Relaxed structures from a DFT study of V on Si's site at the Si core of the basal 90° Shockley partial in SiC (P63mc)

They can include metastable forms and reference structures, such as a clean host or a free molecule. Learned potentials proposed many of the starting structures, and made any amorphous part.

The defect in the dipole's cell (C448Si447V, net moment 1 μB), relaxed in r2SCAN:
896
Lattice="19.5527 -20.1928 -1.5565 17.7566 20.1928 1.5522 0 0 12.3107" pbc="T T T"
Si 8.974 -2.386 -0.185
C 8.889 -5.503 -0.063
C 17.577 -17.965 -0.017
Si 19.369 -17.342 -0.011
C 19.455 -15.45 -0.012
Si 15.939 -14.794 -0.014
Si 21.243 -14.825 -0.012
C 15.971 -12.904 -0.013
C 21.284 -12.922 -0.013
Si 14.207 -12.272 -0.013
Si 19.512 -12.289 -0.012
Si 24.853 -12.312 -0.019
C 14.205 -10.399 -0.013
C 19.521 -10.397 -0.011
C 24.865 -10.401 -0.013
Si 12.43 -9.788 -0.015
Si 17.743 -9.765 -0.011
Si 23.084 -9.758 -0.011
Si 28.433 -9.762 -0.015
C 12.412 -7.914 -0.019
C 17.721 -7.873 -0.009
C 23.076 -7.848 -0.007
C 28.442 -7.833 -0.008
Si 8.883 -7.352 -0.035
Si 14.171 -7.281 -0.012
Si 19.49 -7.242 -0.007
Si 24.858 -7.203 -0.006
Si 30.233 -7.205 -0.016
C 14.13 -5.404 -0.007
C 19.437 -5.351 -0.004
C 24.83 -5.292 0
C 30.258 -5.287 -0.02
Si 10.644 -4.886 -0.019
Si 5.408 -4.812 -0.022
Si 15.875 -4.748 -0.004
Si 21.202 -4.709 -0.004
Si 32.078 -4.687 -0.013
Si 26.623 -4.628 0.026
C 10.653 -3.055 -0.008
C 5.49 -2.925 -0.019
C 15.774 -2.857 0.005
C 21.089 -2.813 -0.004
C 32.157 -2.781 -0.019
Si 13.989 -2.253 0.006
Si 3.789 -2.238 0.01
Si 19.268 -2.199 0
Si 24.67 -2.154 0.013
Si 30.367 -2.105 -0.033
C 13.785 -0.366 0.03
C 19.059 -0.313 0.004
C 36.008 -0.303 -0.008
C 26.572 -2.698 0.077
C 4.054 -0.346 0.07
Si 5.932 0.243 0.122
Si 11.991 0.229 0.072
Si 27.139 0.571 0.292
Si 9.406 0.204 1.202
C 8.071 -3.027 1.363
V 24.98 0.489 1.433
C 8.968 2.096 1.413
C 20.231 -17.98 1.531
C 22.119 -15.467 1.528
C 16.806 -15.432 1.524
Si 23.92 -14.852 1.522
Si 18.584 -14.809 1.526
C 13.328 -12.88 1.526
C 18.623 -12.913 1.526
C 23.954 -12.941 1.522
Si 16.857 -12.281 1.526
Si 22.178 -12.297 1.526
C 11.55 -10.407 1.525
C 16.86 -10.397 1.527
C 22.191 -10.396 1.528
C 27.54 -10.41 1.523
Si 9.773 -9.805 1.522
Si 15.085 -9.775 1.527
Si 20.408 -9.763 1.529
Si 25.76 -9.757 1.526
C 9.765 -7.941 1.511
C 15.063 -7.892 1.526
C 20.391 -7.863 1.531
C 25.762 -7.835 1.532
Si 11.53 -7.323 1.526
Si 16.824 -7.256 1.53
Si 22.167 -7.229 1.532
Si 27.548 -7.19 1.535
C 6.256 -5.455 1.515
C 11.509 -5.462 1.53
C 16.773 -5.37 1.534
C 22.119 -5.334 1.535
C 27.554 -5.27 1.547
Si 8.029 -4.876 1.457
Si 13.242 -4.786 1.531
Si 18.527 -4.726 1.535
Si 23.893 -4.682 1.539
Si 29.378 -4.651 1.531
C 2.888 -2.871 1.54
C 13.168 -2.895 1.544
C 18.414 -2.833 1.539
C 23.783 -2.786 1.543
C 29.44 -2.749 1.529
Si 6.372 -2.358 1.526
Si 11.396 -2.31 1.527
Si 16.611 -2.216 1.545
Si 21.944 -2.177 1.539
Si 33.112 -2.172 1.524
C 1.343 -0.317 1.549
C 21.699 -0.293 1.539
C 33.353 -0.279 1.496
Si 19.896 0.328 1.546
Si 35.157 0.337 1.521
Si 29.89 0.408 1.508
C 3.353 2.194 1.55
C 19.728 2.22 1.546
C 30.077 2.297 1.548
Si 5.182 2.796 1.544
Si 10.753 2.757 1.516
Si 16.155 2.822 1.548
Si 21.472 2.866 1.548
Si 31.855 2.897 1.538
C 5.249 4.696 1.535
C 10.688 4.66 1.532
C 16.069 4.713 1.544
C 21.399 4.75 1.547
C 31.921 4.783 1.539
Si 7.057 5.307 1.509
Si 12.47 5.316 1.54
Si 17.839 5.356 1.545
Si 28.432 5.466 1.543
C 7.078 7.229 1.527
C 12.444 7.227 1.541
C 17.799 7.251 1.544
C 23.12 7.282 1.546
C 28.43 7.329 1.54
Si 10.655 7.854 1.538
Si 16.013 7.87 1.544
Si 21.343 7.887 1.545
Si 26.653 7.918 1.546
C 10.658 9.772 1.542
C 16.007 9.765 1.544
C 21.329 9.766 1.542
C 26.645 9.779 1.537
Si 14.229 10.403 1.544
Si 19.558 10.396 1.543
Si 24.868 10.384 1.539
C 14.251 12.309 1.546
C 19.572 12.287 1.544
C 24.866 12.252 1.535
Si 16.04 12.93 1.546
Si 21.347 12.899 1.542
C 16.095 14.825 1.548
C 21.389 14.781 1.542
Si 17.891 15.45 1.548
Si 27.64 -2.087 1.599
C 11.155 -0.42 1.593
C 16.393 -0.331 1.562
Si 3.151 0.302 1.566
Si 14.571 0.285 1.585
C 14.383 2.178 1.552
C 24.94 2.428 1.556
Si 26.685 2.992 1.589
C 26.677 4.854 1.568
Si 23.151 5.402 1.551
C 18.003 17.347 1.554
Si 16.254 17.995 1.55
C 28.078 -0.22 1.71
C 6.745 -0.522 1.758
C 8.277 -0.527 2.472
Si 8.808 -2.357 2.906
Si 8.883 -7.339 3.045
C 8.878 -5.478 3.02
Si 10.618 -4.83 3.05
C 30.793 -0.244 2.996
Si 32.547 0.363 3.041
Si 7.942 2.719 2.972
C 7.955 4.641 3.026
C 17.573 -17.964 3.061
Si 19.365 -17.342 3.066
C 19.452 -15.449 3.065
Si 15.95 -14.782 3.065
Si 21.241 -14.824 3.065
C 15.977 -12.897 3.066
C 21.282 -12.922 3.064
Si 14.209 -12.275 3.066
Si 19.511 -12.289 3.066
Si 24.855 -12.314 3.058
C 14.207 -10.402 3.066
C 19.52 -10.397 3.067
C 24.867 -10.402 3.065
Si 12.433 -9.792 3.063
Si 17.742 -9.767 3.067
Si 23.084 -9.759 3.067
Si 28.433 -9.762 3.065
C 12.419 -7.924 3.059
C 17.72 -7.874 3.069
C 23.076 -7.849 3.07
C 28.442 -7.832 3.074
Si 14.174 -7.282 3.063
Si 19.489 -7.243 3.071
Si 24.858 -7.204 3.071
Si 30.233 -7.205 3.075
C 14.133 -5.405 3.065
C 19.435 -5.353 3.074
C 24.83 -5.294 3.075
C 30.259 -5.286 3.082
Si 5.409 -4.817 3.064
Si 15.874 -4.746 3.073
Si 21.2 -4.71 3.075
Si 32.084 -4.695 3.072
Si 26.619 -4.623 3.078
C 5.495 -2.94 3.072
C 10.575 -2.936 3.057
C 15.771 -2.852 3.081
C 21.083 -2.816 3.077
C 32.175 -2.799 3.075
C 26.567 -2.691 3.081
Si 3.784 -2.248 3.08
Si 13.98 -2.247 3.088
Si 19.265 -2.199 3.079
Si 24.674 -2.132 3.072
Si 30.402 -2.11 3.064
C 13.7 -0.365 3.142
C 3.972 -0.35 3.109
C 19.047 -0.315 3.079
C 24.344 -0.285 3.126
C 35.998 -0.302 3.071
Si 5.766 0.24 3.146
Si 0.502 0.321 3.091
Si 17.247 0.311 3.089
Si 22.538 0.355 3.081
C 6.068 2.131 3.067
C 11.663 2.12 3.087
C 17.071 2.205 3.085
C 22.355 2.247 3.09
C 32.705 2.256 3.07
C 27.529 2.385 3.147
Si 2.487 2.83 3.091
Si 13.454 2.783 3.091
Si 18.826 2.843 3.083
Si 24.076 2.926 3.11
Si 34.482 2.871 3.072
Si 29.277 3.004 3.088
C 13.378 4.681 3.082
C 18.742 4.731 3.083
C 24.033 4.801 3.103
C 29.302 4.856 3.079
Si 9.759 5.279 3.066
Si 15.158 5.335 3.084
Si 20.502 5.374 3.084
Si 25.787 5.445 3.101
Si 31.072 5.439 3.079
C 9.759 7.208 3.075
C 15.122 7.239 3.083
C 20.464 7.263 3.083
C 25.771 7.312 3.088
Si 7.978 7.862 3.07
Si 13.334 7.861 3.082
Si 18.684 7.879 3.082
Si 23.995 7.904 3.085
Si 29.312 7.922 3.08
C 13.332 9.767 3.083
C 18.672 9.766 3.082
C 23.984 9.771 3.079
Si 11.553 10.419 3.081
Si 16.899 10.4 3.083
Si 22.212 10.391 3.081
C 11.568 12.344 3.085
C 16.918 12.298 3.084
C 22.217 12.271 3.08
Si 18.699 12.919 3.084
Si 23.99 12.869 3.073
Si 13.366 12.952 3.084
C 18.753 14.808 3.086
C 13.41 14.853 3.084
Si 20.538 15.428 3.084
Si 15.22 15.468 3.086
C 15.324 17.367 3.086
Si 18.91 17.979 3.093
Si 11.821 0.22 3.188
Si 27.849 0.57 3.44
Si 8.339 0.214 4.294
C 8.057 -3.006 4.496
Si 29.958 0.54 4.464
C 8.796 2.081 4.503
C 20.23 -17.979 4.604
Si 22.037 -17.36 4.609
C 22.119 -15.465 4.602
C 16.805 -15.434 4.603
Si 23.919 -14.851 4.596
Si 18.584 -14.81 4.605
C 13.323 -12.888 4.605
C 18.623 -12.913 4.605
C 23.953 -12.94 4.597
Si 16.857 -12.281 4.605
Si 22.178 -12.297 4.602
C 11.55 -10.408 4.602
C 16.86 -10.397 4.606
C 22.191 -10.396 4.605
C 27.539 -10.412 4.6
Si 9.774 -9.806 4.597
Si 15.085 -9.773 4.604
Si 20.409 -9.763 4.606
Si 25.761 -9.757 4.604
C 9.766 -7.943 4.583
C 15.062 -7.889 4.604
C 20.391 -7.863 4.609
C 25.761 -7.834 4.61
Si 11.529 -7.321 4.589
Si 16.824 -7.255 4.608
Si 22.168 -7.227 4.61
Si 27.544 -7.181 4.614
C 6.257 -5.461 4.597
C 11.508 -5.457 4.582
C 16.772 -5.37 4.611
C 22.122 -5.332 4.614
C 27.533 -5.247 4.626
Si 8.021 -4.867 4.556
Si 13.248 -4.797 4.605
Si 18.526 -4.726 4.614
Si 23.9 -4.681 4.617
Si 29.337 -4.605 4.608
C 2.89 -2.865 4.62
C 13.182 -2.917 4.615
C 18.412 -2.833 4.618
C 23.801 -2.788 4.62
C 29.333 -2.631 4.603
Si 11.415 -2.363 4.627
Si 6.376 -2.299 4.609
Si 16.612 -2.216 4.621
Si 21.947 -2.176 4.615
Si 33.123 -2.174 4.604
C 1.358 -0.317 4.638
C 16.405 -0.33 4.628
C 21.672 -0.296 4.604
C 33.352 -0.281 4.595
Si 14.596 0.287 4.643
Si 19.882 0.327 4.615
Si 35.154 0.337 4.611
Si 25.102 0.374 4.644
C 3.367 2.188 4.633
C 14.398 2.181 4.625
C 19.719 2.22 4.622
C 24.956 2.28 4.643
C 30.139 2.389 4.614
Si 10.684 2.684 4.6
Si 5.202 2.781 4.627
Si 16.162 2.825 4.624
Si 21.462 2.866 4.624
Si 31.89 2.937 4.612
C 10.655 4.619 4.611
C 5.256 4.686 4.615
C 16.073 4.714 4.622
C 21.393 4.752 4.624
C 26.662 4.836 4.646
C 31.941 4.809 4.615
Si 7.064 5.293 4.588
Si 12.453 5.296 4.617
Si 17.841 5.357 4.622
Si 23.141 5.418 4.628
Si 28.426 5.45 4.627
C 7.08 7.221 4.605
C 12.436 7.216 4.619
C 17.8 7.252 4.622
C 23.115 7.292 4.624
C 28.427 7.318 4.621
Si 10.653 7.854 4.615
Si 16.014 7.871 4.621
Si 21.34 7.891 4.622
Si 26.652 7.916 4.624
C 10.658 9.772 4.619
C 16.007 9.766 4.621
C 21.327 9.768 4.62
C 26.644 9.776 4.615
Si 14.23 10.405 4.621
Si 19.557 10.397 4.621
Si 24.869 10.386 4.616
C 14.251 12.312 4.622
C 19.571 12.287 4.622
C 24.867 12.256 4.611
Si 16.04 12.931 4.623
Si 21.346 12.898 4.62
C 16.094 14.826 4.624
C 21.388 14.779 4.621
Si 17.891 15.452 4.625
C 18.002 17.35 4.631
Si 16.251 17.995 4.627
Si 27.376 -2.065 4.674
C 6.593 -0.403 4.688
Si 3.179 0.297 4.665
Si 26.666 2.975 4.673
C 11.025 -0.534 4.837
C 26.885 -0.233 4.803
C 9.483 -0.554 5.513
Si 8.974 -2.386 5.971
C 17.58 -17.965 6.137
Si 19.37 -17.342 6.144
C 19.455 -15.449 6.143
Si 15.94 -14.794 6.141
Si 21.244 -14.825 6.143
C 15.971 -12.904 6.143
C 21.284 -12.922 6.142
Si 14.207 -12.273 6.142
Si 19.513 -12.289 6.143
Si 24.853 -12.312 6.136
C 14.205 -10.4 6.142
C 19.521 -10.397 6.145
C 24.865 -10.401 6.142
Si 12.43 -9.788 6.14
Si 17.743 -9.765 6.144
Si 23.084 -9.759 6.145
Si 28.433 -9.763 6.14
C 12.412 -7.914 6.136
C 17.72 -7.873 6.146
C 23.075 -7.848 6.148
C 28.442 -7.834 6.146
Si 8.883 -7.352 6.12
Si 14.171 -7.281 6.143
Si 19.489 -7.242 6.148
Si 30.234 -7.207 6.138
C 8.89 -5.503 6.092
C 14.13 -5.404 6.148
C 30.26 -5.29 6.133
Si 10.644 -4.886 6.137
Si 5.408 -4.812 6.134
Si 32.08 -4.69 6.142
C 10.653 -3.055 6.147
C 5.49 -2.925 6.136
C 32.162 -2.784 6.136
Si 30.374 -2.108 6.122
C 24.225 -0.267 6.142
C 36.007 -0.303 6.144
C 30.643 -0.217 6.066
Si 22.483 0.348 6.146
Si 32.495 0.372 6.116
C 11.69 2.121 6.143
C 32.699 2.257 6.149
Si 7.953 2.722 6.091
C 7.958 4.644 6.126
Si 9.76 5.282 6.145
Si 7.978 7.862 6.147
Si 24.858 -7.204 6.15
C 19.435 -5.352 6.152
C 24.829 -5.294 6.159
Si 15.875 -4.747 6.151
Si 21.2 -4.709 6.152
Si 26.617 -4.622 6.187
C 15.775 -2.856 6.16
C 21.082 -2.814 6.155
C 26.561 -2.688 6.246
Si 13.989 -2.253 6.161
Si 3.789 -2.238 6.165
Si 19.264 -2.198 6.158
Si 24.637 -2.122 6.18
C 13.786 -0.366 6.186
C 4.054 -0.346 6.225
C 19.048 -0.313 6.164
Si 11.991 0.229 6.228
Si 0.497 0.322 6.164
Si 17.238 0.311 6.173
C 6.099 2.14 6.183
C 17.068 2.204 6.167
C 22.344 2.246 6.159
C 27.515 2.357 6.221
Si 13.466 2.795 6.155
Si 18.825 2.841 6.164
Si 24.064 2.936 6.159
Si 29.268 2.949 6.169
Si 34.481 2.868 6.154
C 13.383 4.688 6.157
C 18.741 4.729 6.162
C 24.027 4.805 6.16
C 29.294 4.822 6.164
Si 15.161 5.339 6.159
Si 20.501 5.374 6.163
Si 25.782 5.446 6.177
Si 31.064 5.427 6.156
C 9.759 7.21 6.152
C 15.124 7.24 6.159
C 20.463 7.263 6.161
C 25.769 7.313 6.165
Si 13.335 7.86 6.157
Si 18.683 7.879 6.161
Si 23.994 7.905 6.162
Si 29.311 7.922 6.157
C 13.334 9.765 6.158
C 18.672 9.766 6.16
C 23.984 9.772 6.157
Si 11.555 10.414 6.158
Si 16.898 10.4 6.16
Si 22.211 10.391 6.158
C 11.574 12.332 6.162
C 16.918 12.298 6.161
C 22.217 12.271 6.158
Si 13.368 12.949 6.163
Si 18.699 12.919 6.161
Si 23.991 12.867 6.152
C 13.416 14.849 6.165
C 18.753 14.81 6.163
Si 20.539 15.43 6.162
Si 15.223 15.467 6.164
C 15.331 17.365 6.166
Si 18.912 17.98 6.173
Si 5.931 0.243 6.277
Si 27.169 0.542 6.521
Si 9.406 0.205 7.358
C 8.072 -3.027 7.518
Si 8.029 -4.876 7.612
C 33.359 -0.28 7.649
Si 25.081 0.537 7.571
C 8.968 2.096 7.569
C 20.231 -17.98 7.686
C 22.12 -15.467 7.684
C 16.808 -15.432 7.679
Si 23.92 -14.852 7.677
Si 18.585 -14.808 7.681
C 13.327 -12.88 7.681
C 18.624 -12.912 7.681
C 23.954 -12.941 7.677
Si 16.858 -12.28 7.68
Si 22.179 -12.297 7.681
C 11.55 -10.407 7.68
C 16.86 -10.397 7.682
C 22.191 -10.397 7.683
C 27.54 -10.411 7.678
Si 9.773 -9.805 7.678
Si 15.085 -9.774 7.681
Si 20.408 -9.763 7.684
Si 25.761 -9.758 7.681
C 9.765 -7.941 7.666
C 15.063 -7.892 7.681
C 20.391 -7.864 7.687
C 25.763 -7.838 7.687
Si 11.53 -7.323 7.681
Si 16.824 -7.256 7.685
Si 22.167 -7.229 7.688
Si 27.549 -7.192 7.69
C 6.256 -5.455 7.671
C 11.509 -5.462 7.685
C 16.772 -5.371 7.69
C 22.118 -5.334 7.692
C 27.558 -5.272 7.701
Si 13.242 -4.786 7.686
Si 18.526 -4.726 7.691
Si 23.891 -4.682 7.694
Si 29.385 -4.658 7.686
C 2.887 -2.87 7.696
C 13.168 -2.895 7.699
C 18.412 -2.833 7.697
C 23.773 -2.788 7.702
C 29.455 -2.761 7.684
Si 6.372 -2.358 7.681
Si 11.396 -2.31 7.683
Si 16.61 -2.216 7.702
Si 21.937 -2.177 7.697
Si 33.116 -2.173 7.679
C 11.155 -0.42 7.749
C 1.342 -0.317 7.704
C 16.391 -0.331 7.721
C 21.687 -0.295 7.701
Si 3.151 0.302 7.722
Si 14.57 0.285 7.742
Si 19.891 0.328 7.705
Si 35.16 0.337 7.675
Si 29.932 0.394 7.666
C 3.353 2.194 7.705
C 14.383 2.178 7.708
C 19.725 2.221 7.702
C 30.086 2.289 7.705
C 24.912 2.389 7.709
Si 5.182 2.796 7.699
Si 10.753 2.757 7.671
Si 16.154 2.822 7.705
Si 21.469 2.866 7.7
Si 31.86 2.895 7.693
Si 26.663 2.997 7.75
C 5.249 4.696 7.691
C 10.688 4.66 7.687
C 16.068 4.713 7.7
C 21.396 4.751 7.703
C 31.922 4.781 7.694
C 26.665 4.852 7.724
Si 7.057 5.307 7.664
Si 12.47 5.316 7.696
Si 17.839 5.356 7.7
Si 23.147 5.407 7.706
Si 28.427 5.462 7.698
C 7.078 7.228 7.682
C 12.444 7.227 7.697
C 17.798 7.251 7.7
C 23.118 7.285 7.702
C 28.427 7.326 7.695
Si 10.655 7.854 7.693
Si 16.013 7.87 7.699
Si 21.342 7.889 7.7
Si 26.651 7.919 7.7
C 10.658 9.772 7.697
C 16.007 9.765 7.699
C 21.329 9.767 7.698
C 26.644 9.779 7.692
Si 14.229 10.403 7.699
Si 19.558 10.397 7.699
Si 24.868 10.385 7.694
C 14.251 12.309 7.701
C 19.571 12.288 7.699
C 24.866 12.252 7.69
Si 16.04 12.93 7.701
Si 21.347 12.9 7.697
C 16.095 14.825 7.703
C 21.389 14.781 7.698
Si 17.891 15.45 7.703
C 18.003 17.347 7.709
Si 16.254 17.995 7.704
Si 27.662 -2.095 7.755
C 6.745 -0.522 7.913
C 28.165 -0.241 7.869
C 8.277 -0.527 8.627
Si 8.808 -2.357 9.061
Si 7.942 2.719 9.127
C 17.574 -17.964 9.218
Si 19.366 -17.341 9.223
C 19.452 -15.448 9.221
Si 15.952 -14.78 9.219
Si 21.241 -14.823 9.221
C 15.979 -12.895 9.221
C 21.282 -12.922 9.22
Si 14.211 -12.274 9.221
Si 19.511 -12.289 9.221
Si 24.855 -12.314 9.214
C 14.208 -10.401 9.221
C 19.52 -10.397 9.223
C 24.867 -10.402 9.22
Si 12.433 -9.792 9.218
Si 17.742 -9.767 9.222
Si 23.084 -9.759 9.222
Si 28.433 -9.763 9.22
C 12.418 -7.924 9.214
C 17.719 -7.874 9.224
C 23.076 -7.849 9.225
C 28.443 -7.834 9.229
Si 8.883 -7.339 9.2
Si 14.173 -7.282 9.219
Si 19.489 -7.243 9.226
Si 24.859 -7.206 9.225
Si 30.235 -7.207 9.23
C 8.878 -5.478 9.175
C 14.133 -5.405 9.221
C 19.435 -5.353 9.23
C 24.833 -5.297 9.226
C 30.263 -5.291 9.237
Si 5.409 -4.817 9.22
Si 10.618 -4.83 9.205
Si 15.874 -4.746 9.229
Si 21.199 -4.71 9.231
Si 32.087 -4.697 9.228
Si 26.622 -4.627 9.228
C 5.495 -2.94 9.228
C 10.575 -2.936 9.212
C 15.77 -2.853 9.237
C 21.081 -2.817 9.236
C 32.183 -2.803 9.23
C 26.574 -2.695 9.227
Si 3.784 -2.248 9.235
Si 13.98 -2.247 9.243
Si 19.265 -2.2 9.237
Si 24.685 -2.121 9.203
Si 30.413 -2.113 9.22
C 19.05 -0.315 9.239
C 35.998 -0.301 9.228
C 24.413 -0.236 9.155
C 30.821 -0.249 9.161
Si 0.502 0.321 9.247
Si 17.249 0.311 9.248
Si 22.561 0.36 9.212
Si 32.563 0.361 9.201
C 6.068 2.131 9.222
C 11.663 2.12 9.243
C 17.072 2.205 9.242
C 22.357 2.248 9.241
C 32.713 2.256 9.225
Si 2.487 2.83 9.247
Si 13.454 2.783 9.247
Si 18.827 2.844 9.239
Si 34.487 2.871 9.227
Si 29.28 3.003 9.238
C 7.955 4.641 9.182
C 13.378 4.681 9.237
C 18.742 4.731 9.239
C 29.302 4.855 9.232
Si 9.759 5.279 9.221
Si 15.158 5.336 9.24
Si 20.501 5.375 9.24
Si 31.072 5.439 9.233
C 9.759 7.207 9.231
C 15.123 7.239 9.238
C 20.463 7.264 9.239
C 25.77 7.317 9.243
Si 7.978 7.861 9.225
Si 13.334 7.861 9.238
Si 18.683 7.879 9.238
Si 23.994 7.907 9.24
Si 29.312 7.922 9.234
C 13.332 9.767 9.238
C 18.672 9.766 9.238
C 23.983 9.773 9.234
Si 11.553 10.418 9.237
Si 16.898 10.4 9.238
Si 22.211 10.392 9.236
C 11.569 12.342 9.24
C 16.918 12.298 9.239
C 22.216 12.272 9.235
Si 18.699 12.919 9.239
Si 23.99 12.869 9.228
Si 13.366 12.951 9.239
C 18.752 14.809 9.241
C 13.411 14.851 9.239
Si 20.538 15.428 9.239
Si 15.221 15.467 9.241
C 15.327 17.366 9.241
Si 18.91 17.979 9.248
C 13.699 -0.365 9.298
C 3.971 -0.35 9.264
Si 5.765 0.24 9.301
Si 11.821 0.22 9.344
C 27.53 2.381 9.29
Si 24.073 2.934 9.256
C 24.031 4.805 9.255
Si 25.783 5.452 9.257
Si 27.888 0.567 9.562
Si 8.339 0.214 10.449
Si 29.97 0.547 10.616
C 9.766 -7.943 10.739
Si 11.529 -7.321 10.744
C 11.507 -5.457 10.738
Si 8.021 -4.867 10.711
C 8.057 -3.006 10.651
Si 25.148 0.391 10.736
C 8.796 2.081 10.658
Si 7.064 5.293 10.743
C 20.229 -17.979 10.761
Si 22.037 -17.36 10.765
C 22.119 -15.465 10.758
C 16.804 -15.434 10.759
Si 23.919 -14.851 10.752
Si 18.584 -14.81 10.761
C 13.326 -12.884 10.759
C 18.623 -12.913 10.761
C 23.953 -12.94 10.753
Si 16.857 -12.28 10.761
Si 22.178 -12.297 10.758
C 11.551 -10.407 10.757
C 16.86 -10.397 10.762
C 22.191 -10.396 10.761
C 27.539 -10.412 10.755
Si 9.774 -9.806 10.753
Si 15.085 -9.773 10.76
Si 20.409 -9.763 10.762
Si 25.761 -9.757 10.759
C 15.062 -7.889 10.76
C 20.392 -7.862 10.764
C 25.761 -7.834 10.765
Si 16.824 -7.256 10.763
Si 22.169 -7.227 10.765
Si 27.545 -7.183 10.767
C 6.257 -5.461 10.752
C 16.772 -5.371 10.767
C 22.125 -5.33 10.768
C 27.536 -5.251 10.777
Si 13.248 -4.797 10.76
Si 18.526 -4.727 10.769
Si 23.904 -4.68 10.763
Si 29.339 -4.607 10.762
C 2.89 -2.865 10.776
C 13.182 -2.917 10.771
C 18.412 -2.834 10.775
C 23.814 -2.782 10.757
C 29.338 -2.634 10.754
Si 11.415 -2.363 10.783
Si 6.376 -2.299 10.764
Si 16.612 -2.217 10.777
Si 21.958 -2.177 10.767
Si 33.125 -2.173 10.762
Si 27.389 -2.07 10.813
C 6.593 -0.403 10.843
C 1.358 -0.317 10.794
C 16.406 -0.331 10.784
C 21.711 -0.293 10.752
C 33.355 -0.281 10.759
Si 3.178 0.297 10.821
Si 14.596 0.287 10.799
Si 19.899 0.329 10.768
Si 35.156 0.338 10.77
C 3.367 2.188 10.789
C 14.399 2.181 10.781
C 19.724 2.221 10.777
C 24.965 2.288 10.782
C 30.149 2.395 10.764
Si 10.683 2.684 10.755
Si 5.202 2.781 10.783
Si 16.163 2.825 10.78
Si 21.466 2.868 10.776
Si 31.897 2.94 10.765
Si 26.676 2.987 10.815
C 10.655 4.619 10.766
C 5.256 4.686 10.771
C 16.073 4.714 10.777
C 21.396 4.753 10.778
C 26.665 4.844 10.795
C 31.944 4.812 10.769
Si 12.453 5.296 10.773
Si 17.841 5.357 10.778
Si 23.143 5.419 10.782
Si 28.429 5.455 10.78
C 7.08 7.221 10.76
C 12.436 7.216 10.774
C 17.8 7.252 10.777
C 23.115 7.293 10.779
C 28.428 7.322 10.775
Si 10.653 7.854 10.77
Si 16.014 7.871 10.776
Si 21.34 7.892 10.777
Si 26.652 7.918 10.779
C 10.658 9.772 10.774
C 16.007 9.766 10.776
C 21.327 9.768 10.775
C 26.644 9.778 10.77
Si 14.23 10.405 10.776
Si 19.557 10.397 10.777
Si 24.869 10.386 10.772
C 14.251 12.312 10.778
C 19.571 12.287 10.777
C 24.867 12.257 10.767
Si 16.04 12.931 10.778
Si 21.346 12.899 10.775
C 16.094 14.826 10.78
C 21.388 14.78 10.776
Si 17.891 15.452 10.781
C 18.002 17.35 10.786
Si 16.251 17.995 10.783
C 26.911 -0.243 10.893
C 11.025 -0.534 10.993
C 9.483 -0.554 11.669
C 24.263 -0.308 12.192
C 30.626 -0.212 12.229
Si 7.953 2.722 12.246
Si 0.497 0.323 12.321
Si 17.243 0.311 12.326
Si 22.506 0.365 12.303
Si 32.488 0.373 12.277
C 6.099 2.14 12.339
C 11.69 2.121 12.298
C 17.07 2.204 12.321
C 22.353 2.252 12.312
C 32.696 2.258 12.306
Si 13.466 2.795 12.31
Si 18.828 2.841 12.319
Si 24.077 2.934 12.31
Si 34.48 2.868 12.31
Si 29.28 2.963 12.313
C 7.958 4.644 12.281
C 13.383 4.688 12.312
C 18.743 4.729 12.317
C 24.033 4.806 12.311
C 29.301 4.833 12.316
Si 9.76 5.282 12.301
Si 15.161 5.339 12.314
Si 20.503 5.373 12.318
Si 25.788 5.446 12.333
Si 31.068 5.432 12.31
C 9.759 7.21 12.308
C 15.124 7.24 12.314
C 20.464 7.262 12.317
C 25.771 7.313 12.32
Si 7.978 7.861 12.302
Si 13.335 7.86 12.312
Si 18.684 7.879 12.316
Si 23.995 7.904 12.317
Si 29.313 7.924 12.312
C 13.334 9.765 12.314
C 18.672 9.766 12.316
C 23.984 9.771 12.312
Si 11.555 10.414 12.314
Si 16.898 10.4 12.316
Si 22.211 10.391 12.314
C 11.574 12.332 12.318
C 16.918 12.298 12.317
C 22.217 12.271 12.313
Si 13.368 12.949 12.319
Si 18.699 12.919 12.316
Si 23.991 12.866 12.308
C 13.416 14.849 12.322
C 18.752 14.81 12.319
Si 20.538 15.431 12.318
Si 15.223 15.467 12.32
C 15.332 17.365 12.323
Si 18.912 17.98 12.329
C 27.535 2.381 12.353
